Relaxed surfaces of Ca2Ga2GeO7 (P21)

Miller indices refer to the conventional cell with roughly a = 5.3 Å, b = 8.0 Å, c = 8.0 Å, beta = 90.0°. A slab's termination, or an adsorbate's site, needn't be the most stable one. Unless it was free, the lattice is the bulk crystal's, which may come from another functional.

A (10-2) slab (16 Ca, 16 Ga, 8 Ge and 56 O atoms), relaxed in r2SCAN with the first 40 atoms held:
96
Lattice="7.8786 0 0 0 12.8844 0 0 0 28.1522" pbc="T T F"
Ge 2.444 8.183 11.733
O 5.389 0.116 11.789
Ca 3.924 11.017 11.801
O 0.506 2.437 12.131
Ca 2.484 4.531 12.121
O 0.175 5.38 12.375
Ga 5.243 7.33 12.441
O 4.001 8.686 12.383
Ga 1.304 0.858 12.533
O 4.114 2.808 12.598
O 0.061 12.387 12.591
O 4.445 5.751 12.842
Ca 6.423 3.657 12.852
Ge 6.383 0.005 13.241
O 1.45 8.072 13.184
Ca 7.863 10.055 13.172
Ga 0.169 6.751 13.516
O 6.55 7.843 13.603
O 2.408 10.913 13.868
O 5.878 11.315 13.888
O 1.938 0.967 14.264
O 6.347 1.368 14.285
O 2.611 4.439 14.549
Ga 4.108 5.531 14.637
Ge 2.444 12.277 14.911
Ca 3.924 2.227 14.98
O 5.389 4.21 14.968
O 0.506 6.531 15.31
Ca 2.484 8.625 15.3
O 0.175 9.474 15.554
Ga 5.243 11.424 15.62
O 4.001 12.78 15.562
Ga 1.304 4.952 15.711
O 0.061 3.596 15.769
O 4.114 6.902 15.777
Ca 6.423 7.751 16.031
O 4.445 9.845 16.021
Ca 7.863 1.265 16.351
Ge 6.383 4.099 16.42
O 1.45 12.166 16.363
O 2.232 2.459 7.732
O 1.599 5.563 8.034
O 2.554 9.09 8.16
Ge 2.292 4.006 8.398
Ca 3.318 6.907 8.61
Ga 3.981 10.059 8.605
O 4.028 4.621 8.718
O 5.17 8.685 8.678
Ca 2.115 0.412 8.927
O 0.671 11.422 8.894
Ga 1.177 9.768 9.219
O 0.061 8.29 9.34
O 4.23 11.618 9.324
Ga 5.109 3.397 9.44
O 0.048 1.14 9.513
O 4.467 1.769 9.677
Ca 6.644 12.258 9.805
Ca 0.197 5.93 10.029
Ge 6.359 8.674 9.994
O 1.622 3.884 10.091
O 6.635 3.896 10.232
Ga 0.217 2.681 10.323
O 2.399 6.767 10.745
O 6 7.125 10.763
O 1.999 9.71 10.965
O 6.342 10.081 11.01
O 2.624 0.315 11.384
Ga 4.1 1.423 11.441
Ga 0.16 10.859 16.712
O 6.563 11.967 16.768
O 2.403 2.201 17.142
O 5.938 2.572 17.187
O 2.061 5.157 17.389
O 6.339 5.515 17.407
Ga 4.157 9.601 17.83
O 2.695 8.386 17.92
Ca 4.136 6.352 18.123
O 5.562 8.398 18.061
Ge 2.419 3.607 18.159
Ca 2.705 0.024 18.347
O 0.527 10.512 18.475
O 3.988 11.142 18.639
Ga 1.17 8.885 18.712
O 0.291 0.664 18.829
O 4 3.992 18.812
Ga 5.117 2.514 18.934
Ca 6.055 11.869 19.225
O 4.61 0.86 19.258
O 0.089 7.661 19.434
Ga 0.041 2.223 19.547
O 1.23 3.597 19.474
Ca 7.257 5.375 19.542
Ge 6.231 8.276 19.754
O 6.493 3.192 19.993
O 5.539 6.719 20.119
O 6.171 9.823 20.42

A (100) slab (8 Ca, 8 Ga, 4 Ge and 28 O atoms), relaxed in r2SCAN:
48
Lattice="7.8786 0 0 0 7.9041 0 0 0 25.3425" pbc="T T F"
Ca 2.461 0.716 8.043
Ca 0.127 3.084 7.956
O 0.292 0.961 8.452
O 2.296 2.967 8.614
O 6.048 3.222 9.007
O 5.339 5.945 9.026
O 4.358 0.75 9.125
O 0.057 4.993 9.075
O 2.5 6.673 9.057
Ge 6.325 4.794 9.829
Ga 4.136 6.972 9.898
Ga 5.263 1.966 10.092
Ga 1.28 5.866 10.12
Ga 0.142 0.728 10.233
Ge 2.458 3.062 10.337
O 1.456 1.809 11.078
O 4.026 2.891 11.086
O 6.553 1.312 11.187
O 1.957 4.524 11.185
O 0.464 7.096 11.168
O 6.345 4.722 11.555
O 4.109 6.915 11.695
Ca 3.933 4.705 12.639
Ca 6.39 7.237 12.552
Ca 7.872 2.95 12.703
Ca 2.451 0.419 12.79
O 0.169 0.741 13.648
O 2.406 2.934 13.787
O 4.403 0.56 14.174
O 5.896 3.132 14.158
O 2.614 6.344 14.156
O 0.087 4.764 14.257
O 5.395 5.847 14.264
Ge 6.397 4.594 15.006
Ga 4.081 6.928 15.109
Ga 5.22 1.79 15.223
Ga 1.323 5.69 15.25
Ga 0.197 0.683 15.445
Ge 2.386 2.862 15.513
O 0.419 6.906 16.218
O 6.439 0.983 16.285
O 1.4 1.711 16.316
O 3.996 2.663 16.267
O 2.108 4.434 16.336
O 6.235 4.689 16.729
O 4.232 6.695 16.891
Ca 6.401 6.94 17.3
Ca 4.067 4.572 17.387

A (10-1) slab (12 Ca, 12 Ga, 6 Ge and 42 O atoms), relaxed in r2SCAN with the first 30 atoms held:
72
Lattice="7.8786 0 0 0 9.3475 0 0 0 28.4331" pbc="T T F"
Ga 0.169 2.149 11.706
O 1.45 3.504 11.844
O 2.611 8.971 11.892
O 6.55 3.146 12.16
O 5.389 8.612 12.208
Ga 4.108 0.62 12.345
Ca 7.863 5.373 12.507
O 0.061 7.763 12.753
Ga 1.304 9.058 13.159
O 0.506 1.332 13.319
O 2.408 5.943 13.453
Ge 6.383 8.015 13.535
O 5.878 6.314 13.608
O 4.114 1.522 13.884
Ca 2.484 3.304 14.022
Ca 6.423 2.234 14.412
O 0.175 4.016 14.549
O 1.938 8.571 14.825
Ge 2.444 6.871 14.898
O 6.347 8.942 14.98
O 4.445 4.206 15.114
Ga 5.243 5.828 15.274
O 4.001 7.122 15.68
Ca 3.924 0.165 15.926
Ga 0.169 4.918 16.088
O 1.45 6.273 16.225
O 2.611 2.392 16.273
O 6.55 5.915 16.542
O 5.389 2.034 16.589
Ga 4.108 3.389 16.727
O 2.537 6.527 7.35
O 5.505 5.994 7.774
Ga 4.033 6.928 8.161
O 0.149 5.054 8.39
Ca 0.17 2.752 8.472
Ga 1.278 6.512 8.673
Ge 6.416 5.284 9.075
O 0.697 8.147 9.096
O 2.238 2.889 9.202
O 6.056 3.547 9.249
O 4.226 8.089 9.493
Ca 2.388 0.296 9.723
Ca 6.622 8.556 10.133
O 0.044 1.235 10.171
O 2.09 5.768 10.254
Ge 2.451 4.048 10.46
O 6.393 6.159 10.579
O 4.42 1.43 10.731
Ga 5.277 3.018 10.847
O 4.019 4.306 11.221
Ca 3.956 6.672 11.548
Ca 0.017 8.213 16.885
O 0.08 1.232 17.213
Ga 1.338 2.52 17.586
O 0.48 4.108 17.703
O 2.454 8.727 17.854
Ge 6.39 1.49 17.973
O 6.03 9.117 18.18
O 3.984 4.303 18.263
Ca 2.682 6.329 18.3
Ca 6.327 5.242 18.71
O 0.286 6.796 18.941
O 2.116 1.991 19.184
O 6.177 2.649 19.232
O 4.636 6.738 19.337
Ge 2.477 0.254 19.358
Ga 5.217 8.373 19.76
O 4.088 0.484 20.043
Ca 4.109 2.785 19.961
Ga 0.094 7.958 20.272
O 1.565 8.892 20.659
O 6.476 8.359 21.083

A (001) slab (8 Ca, 8 Ga, 4 Ge and 28 O atoms), relaxed in r2SCAN with the first 16 atoms held:
48
Lattice="5.1832 0 0 0 7.8786 0 0 0 29.5654" pbc="T T F"
O 3.456 6.55 12.249
O 3.381 1.45 12.721
Ga 2.338 5.243 12.853
O 3.373 4.001 13.73
O 0.861 2.408 13.923
Ge 2.578 2.444 13.935
Ca 4.939 7.863 13.946
O 1.19 5.878 14.154
O 3.424 1.938 15.412
Ca 4.858 3.924 15.619
O 3.754 6.347 15.642
Ge 2.037 6.383 15.63
O 1.241 0.061 15.836
Ga 2.276 1.304 16.713
O 1.234 5.389 16.845
O 1.158 2.611 17.317
O 1.958 0.138 7.472
O 3.023 3.113 7.999
Ca 4.966 4.022 8.228
O 4.242 6.14 8.287
Ga 2.267 1.59 8.54
Ge 2.7 6.809 8.485
O 1.589 5.561 9.056
O 1.115 2.547 9.633
O 3.021 0.238 9.835
Ga 2.335 4.013 9.891
O 4.043 4.122 10.418
Ca 5.053 6.187 10.612
O 1.368 4.5 11.534
Ga 2.511 0.156 11.641
Ca 0.002 2.621 11.654
O 0.738 0.159 11.844
O 3.876 4.098 17.721
Ga 2.104 4.095 17.924
Ca 4.613 6.561 17.912
O 3.247 0.561 18.032
Ca 4.745 2.248 18.954
O 0.571 0.182 19.147
Ga 2.28 0.074 19.675
O 1.594 4.177 19.73
O 3.5 6.487 19.932
O 3.026 1.622 20.509
Ga 2.348 5.529 21.025
Ge 1.915 2.87 21.08
Ca 4.832 0.083 21.338
O 0.373 2.2 21.278
O 1.592 7.052 21.566
O 2.657 4.077 22.093
